Relaxed structures: P42/mnm GeO2(110) on I-42d AgGaSe2(101)

2 cells of GeO2(110) on 1 of AgGaSe2(101), with [001] along [010]; the film is strained by +4.0% and +0.3% in the plane and −1.1% along its normal. The learned potential PET-MAD placed the film on the substrate, for up to three pairs of terminations. DFT then relaxed up to 6 Å on each side of the interface, with the rest of the substrate held and the rest of the film rigid, and the same atoms of each slab alone.

The interface (10 Ag, 10 Ga, 24 Ge, 48 O and 20 Se atoms), relaxed in r2SCAN+rVV10:
112
Lattice="5.9815 0 0 2.9908 6.2408 0 0 0 57.6" pbc="T T F"
Se 3.884 0.16 6.746
Ag 2.8 4.954 7.293
Ag 5.674 1.465 8.08
Se 4.622 3.883 8.573
Ga 6.063 5.856 8.908
Se 1.711 1.488 9.681
Ga 2.996 3.444 10.323
Se 7.474 5.259 10.807
Ag 5.981 1.016 11.628
Se 4.302 2.934 12.284
Ag 5.981 4.853 12.94
Se 1.495 0.619 13.758
Ga 2.991 2.449 14.253
Se 7.661 4.367 14.909
Ga 5.981 0.045 15.565
Se 4.486 1.875 16.06
Ag 5.981 3.882 16.878
Se 4.302 5.801 17.534
Ag 2.991 1.478 18.19
Se 7.477 3.485 19.008
Ga 2.991 5.315 19.503
Se 4.67 0.993 20.159
Ga 5.981 2.912 20.815
Se 4.486 4.742 21.31
Ag 2.991 0.508 22.128
Se 1.311 2.426 22.784
Ag 2.991 4.345 23.44
Se 4.486 0.111 24.258
Ga 5.981 1.941 24.753
Se 4.67 3.86 25.409
Ga 5.981 5.778 26.065
Se 1.495 1.368 26.56
Ag 3.058 3.328 27.433
Se 7.307 5.259 28.003
Ag 6.017 0.916 28.703
Se 4.54 2.956 29.577
Ga 5.935 4.91 29.957
Se 1.61 0.453 30.734
Ga 2.951 2.38 31.285
Se 7.66 4.585 31.636
O 3.785 1.866 32.958
O 6.897 1.933 33.103
Ge 5.394 1.844 34.112
O 5.327 3.768 34.114
Ge 6.924 4.9 34.137
O 5.387 6.127 34.108
O 8.432 6.158 34.138
Ge 2.368 1.822 34.232
O 2.497 3.763 34.305
Ge 3.919 4.986 34.395
O 3.928 1.784 35.387
O 0.919 1.821 35.477
O 6.901 4.952 36.067
O 3.937 4.994 36.171
O 2.446 0.619 37.322
O 5.41 0.609 37.322
Ge 0.935 1.831 37.309
Ge 3.932 1.828 37.287
O 2.442 3.056 37.302
O 5.413 3.053 37.309
Ge 2.414 4.953 37.324
Ge 5.44 4.958 37.332
O 3.928 4.954 38.502
O 6.918 4.954 38.502
O 0.937 1.83 39.187
O 3.928 1.83 39.187
Ge 2.432 1.833 40.383
Ge 5.423 1.833 40.383
O 2.433 3.743 40.38
O 5.423 3.743 40.38
Ge 3.927 4.953 40.383
Ge 6.918 4.953 40.383
O 5.422 6.163 40.384
O 8.413 6.163 40.384
O 0.937 1.833 41.579
O 3.928 1.833 41.579
O 3.928 4.95 42.264
O 6.918 4.95 42.264
O 2.433 0.623 43.457
O 5.423 0.623 43.457
Ge 0.937 1.833 43.459
Ge 3.927 1.833 43.459
O 2.432 3.043 43.461
O 5.422 3.043 43.461
Ge 2.432 4.953 43.459
Ge 5.423 4.953 43.459
O 3.928 4.954 44.656
O 6.918 4.954 44.656
O 0.937 1.83 45.34
O 3.928 1.83 45.34
Ge 2.432 1.83 46.479
Ge 5.423 1.83 46.479
O 2.432 3.72 46.524
O 5.423 3.72 46.524
O 5.423 6.182 46.529
O 8.414 6.182 46.529
Ge 3.927 4.952 46.578
Ge 6.918 4.952 46.578
O 0.935 1.832 47.708
O 3.926 1.832 47.708
O 3.928 4.947 48.428
O 6.919 4.947 48.428
Ge 0.933 1.83 49.496
Ge 3.923 1.83 49.496
O 2.429 0.674 49.773
O 5.42 0.674 49.773
O 2.428 2.984 49.782
O 5.418 2.984 49.782
Ge 2.426 4.95 49.8
Ge 5.416 4.95 49.8
O 3.921 4.955 50.841
O 6.911 4.955 50.841

The strained slab of P42/mnm GeO2(110) alone (24 Ge and 48 O atoms), relaxed in r2SCAN+rVV10:
72
Lattice="5.9815 0 0 2.9908 6.2408 0 0 0 32" pbc="T T F"
O 0.938 1.834 7.08
O 3.929 1.834 7.08
Ge 2.433 1.836 8.115
Ge 5.424 1.835 8.114
O 2.434 3.798 8.162
O 5.425 3.798 8.163
O 5.425 6.114 8.167
O 8.415 6.114 8.167
Ge 3.929 4.955 8.431
Ge 6.921 4.955 8.43
O 0.94 1.835 9.494
O 3.932 1.834 9.494
O 3.933 4.953 10.216
O 6.923 4.953 10.216
Ge 0.943 1.834 11.338
Ge 3.933 1.833 11.338
O 2.438 0.603 11.396
O 5.429 0.603 11.396
O 2.438 3.064 11.396
O 5.429 3.064 11.396
Ge 2.438 4.954 11.441
Ge 5.429 4.954 11.441
O 3.934 4.955 12.581
O 6.924 4.955 12.581
O 0.943 1.831 13.266
O 3.934 1.831 13.266
Ge 2.438 1.834 14.462
Ge 5.429 1.834 14.462
O 2.439 3.744 14.459
O 5.429 3.744 14.459
Ge 3.933 4.954 14.462
Ge 6.924 4.954 14.462
O 5.428 6.164 14.463
O 8.419 6.164 14.463
O 0.943 1.834 15.658
O 3.934 1.834 15.658
O 3.934 4.952 16.343
O 6.924 4.952 16.343
O 2.439 0.624 17.536
O 5.429 0.624 17.536
Ge 0.943 1.834 17.539
Ge 3.933 1.834 17.539
O 2.438 3.044 17.54
O 5.428 3.044 17.54
Ge 2.438 4.954 17.539
Ge 5.429 4.954 17.539
O 3.934 4.955 18.735
O 6.924 4.955 18.735
O 0.943 1.831 19.419
O 3.934 1.831 19.419
Ge 2.438 1.832 20.558
Ge 5.429 1.832 20.558
O 2.438 3.721 20.603
O 5.429 3.721 20.603
O 5.429 6.183 20.608
O 8.42 6.183 20.608
Ge 3.933 4.953 20.657
Ge 6.924 4.953 20.657
O 0.941 1.833 21.787
O 3.932 1.833 21.787
O 3.934 4.948 22.507
O 6.925 4.948 22.507
Ge 0.939 1.831 23.575
Ge 3.929 1.831 23.575
O 2.435 0.675 23.852
O 5.426 0.675 23.852
O 2.434 2.985 23.861
O 5.424 2.985 23.861
Ge 2.432 4.951 23.879
Ge 5.422 4.951 23.879
O 3.927 4.956 24.92
O 6.917 4.956 24.92

The interface (10 Ag, 10 Ga, 24 Ge, 48 O and 20 Se atoms), relaxed in r2SCAN+rVV10:
112
Lattice="5.9815 0 0 2.9908 6.2408 0 0 0 57.6" pbc="T T F"
Se 4.583 3.966 6.803
Se 1.618 1.597 7.624
Ga 5.629 5.726 7.893
Ga 2.992 3.384 8.478
Se 7.616 5.357 9.108
Ag 6.142 1.218 9.779
Se 4.273 2.935 10.498
Ag 5.981 4.845 11.118
Se 1.495 0.619 11.973
Ga 2.991 2.449 12.468
Se 7.661 4.367 13.124
Ga 5.981 0.045 13.781
Se 4.486 1.875 14.275
Ag 5.981 3.882 15.093
Se 4.302 5.801 15.749
Ag 2.991 1.478 16.406
Se 7.477 3.485 17.223
Ga 2.991 5.315 17.718
Se 4.67 0.993 18.374
Ga 5.981 2.912 19.03
Se 4.486 4.742 19.525
Ag 2.991 0.508 20.343
Se 1.311 2.426 20.999
Ag 2.991 4.345 21.655
Se 4.486 0.111 22.473
Ga 5.981 1.941 22.968
Se 4.67 3.86 23.624
Ga 5.981 5.778 24.28
Se 1.495 1.368 24.775
Ag 2.991 3.374 25.593
Se 7.293 5.293 26.249
Ag 6.04 0.911 26.927
Se 4.542 2.943 27.714
Ga 5.991 4.813 28.224
Se 1.674 0.48 28.944
Ga 3.013 2.436 29.516
Se 7.672 4.399 29.909
Ag 0.254 0.165 31.114
Ag 5.924 3.335 31.382
Se 4.053 1.697 31.573
O 3.572 5.069 32.97
O 6.541 5.094 32.993
O 2.038 0.792 34.086
Ge 3.586 1.97 34.144
O 2.047 3.144 34.06
Ge 5.066 5.102 34.103
Ge 8.051 5.081 34.08
O 5.129 0.777 34.157
O 5.118 3.156 34.161
Ge 6.575 1.967 34.358
O 3.584 5.066 35.379
O 6.578 5.105 35.393
O 3.577 1.972 36.035
O 6.59 1.974 36.127
Ge 3.591 5.09 37.241
Ge 6.583 5.096 37.244
O 2.094 0.073 37.268
O 5.087 0.079 37.268
Ge 2.109 1.973 37.296
Ge 5.072 1.974 37.291
O 2.098 3.873 37.273
O 5.084 3.869 37.271
O 3.591 1.974 38.457
O 6.582 1.974 38.457
O 3.591 5.091 39.141
O 6.582 5.091 39.141
O 2.096 0.763 40.334
O 5.087 0.763 40.334
Ge 3.591 1.973 40.337
Ge 6.582 1.973 40.337
O 2.095 3.183 40.339
O 5.086 3.183 40.339
Ge 5.086 5.093 40.337
Ge 8.077 5.093 40.337
O 3.591 5.094 41.533
O 6.582 5.094 41.533
O 3.591 1.97 42.218
O 6.582 1.97 42.218
O 2.095 0.062 43.415
O 5.086 0.062 43.415
Ge 2.096 1.973 43.414
Ge 5.086 1.973 43.414
O 2.096 3.883 43.411
O 5.087 3.883 43.411
Ge 3.591 5.093 43.414
Ge 6.582 5.093 43.414
O 3.591 1.974 44.61
O 6.582 1.974 44.61
O 3.591 5.091 45.295
O 6.582 5.091 45.295
Ge 5.086 5.091 46.433
Ge 8.077 5.091 46.433
O 2.096 0.74 46.478
O 5.087 0.74 46.478
Ge 3.591 1.971 46.533
Ge 6.581 1.971 46.533
O 2.095 3.202 46.483
O 5.086 3.202 46.483
O 3.589 5.093 47.662
O 6.58 5.093 47.662
O 3.592 1.967 48.382
O 6.583 1.967 48.382
Ge 3.587 5.091 49.45
Ge 6.577 5.091 49.45
O 2.091 0.004 49.736
O 5.082 0.004 49.736
O 2.093 3.934 49.727
O 5.084 3.934 49.727
Ge 2.089 1.969 49.754
Ge 5.08 1.969 49.754
O 3.584 1.975 50.795
O 6.575 1.975 50.795
